Relaxed point defects in Mg2GaNiIr2 (Cmcm)

Each is one defect in a periodic cell, named by the atoms that it adds and removes. Nearby atoms may have rearranged, and its site needn't be the most stable one. Unless it was free, the lattice is the bulk crystal's, which may come from another functional.

One Mg vacancy (Ga8Ir16Mg15Ni8), relaxed in r2SCAN:
47
Lattice="-5.4438 0 7.6872 -5.4438 0 -7.6872 5.4438 -8.6517 0" pbc="T T T"
Ir -4.164 -3.615 -5.779
Ni -5.444 -1.487 -5.762
Ir -1.487 -8.016 -5.717
Ni -2.74 -5.802 -5.746
Mg 0 -5.824 -4.832
Mg -2.694 -1.465 -4.338
Ga -2.705 -4.326 -3.842
Ga -5.444 0.001 -3.816
Mg -2.687 -7.185 -3.305
Mg -5.444 -2.865 -3.33
Ir -4.177 -5.041 -1.963
Ni 0 -7.168 -1.922
Ir -1.271 -5.058 -1.912
Ir 1.271 -5.058 -1.912
Ni -2.708 -2.847 -1.911
Ir -6.898 -0.731 -1.907
Ir -3.99 -0.731 -1.907
Ir -1.438 -0.707 -1.887
Mg -2.811 -7.169 -0.482
Mg 2.811 -7.169 -0.482
Mg -5.444 -2.959 -0.493
Mg 0 -2.85 -0.506
Ga 0 -8.646 -0.005
Ga -5.444 -8.543 0.039
Ga -8.12 -4.352 0.001
Ga -2.768 -4.352 0.001
Mg 0 -5.783 0.505
Mg -8.154 -1.47 0.523
Mg -2.734 -1.47 0.523
Ir -1.439 -7.906 1.924
Ir 1.439 -7.906 1.924
Ni -2.704 -5.802 1.942
Ir -1.28 -3.615 1.908
Ir -6.724 -3.543 1.935
Ir -4.164 -3.543 1.935
Ni -5.444 -1.443 1.935
Ir -3.957 -8.016 1.97
Mg 0 -5.779 3.316
Mg -2.75 -1.465 3.349
Ga -2.738 -4.326 3.845
Ga 0 -8.64 3.861
Mg -2.756 -7.185 4.382
Mg -5.444 -2.904 4.369
Ni 0 -7.153 5.749
Ir -1.267 -5.041 5.724
Ni -2.736 -2.847 5.777
Ir -4.005 -0.707 5.8
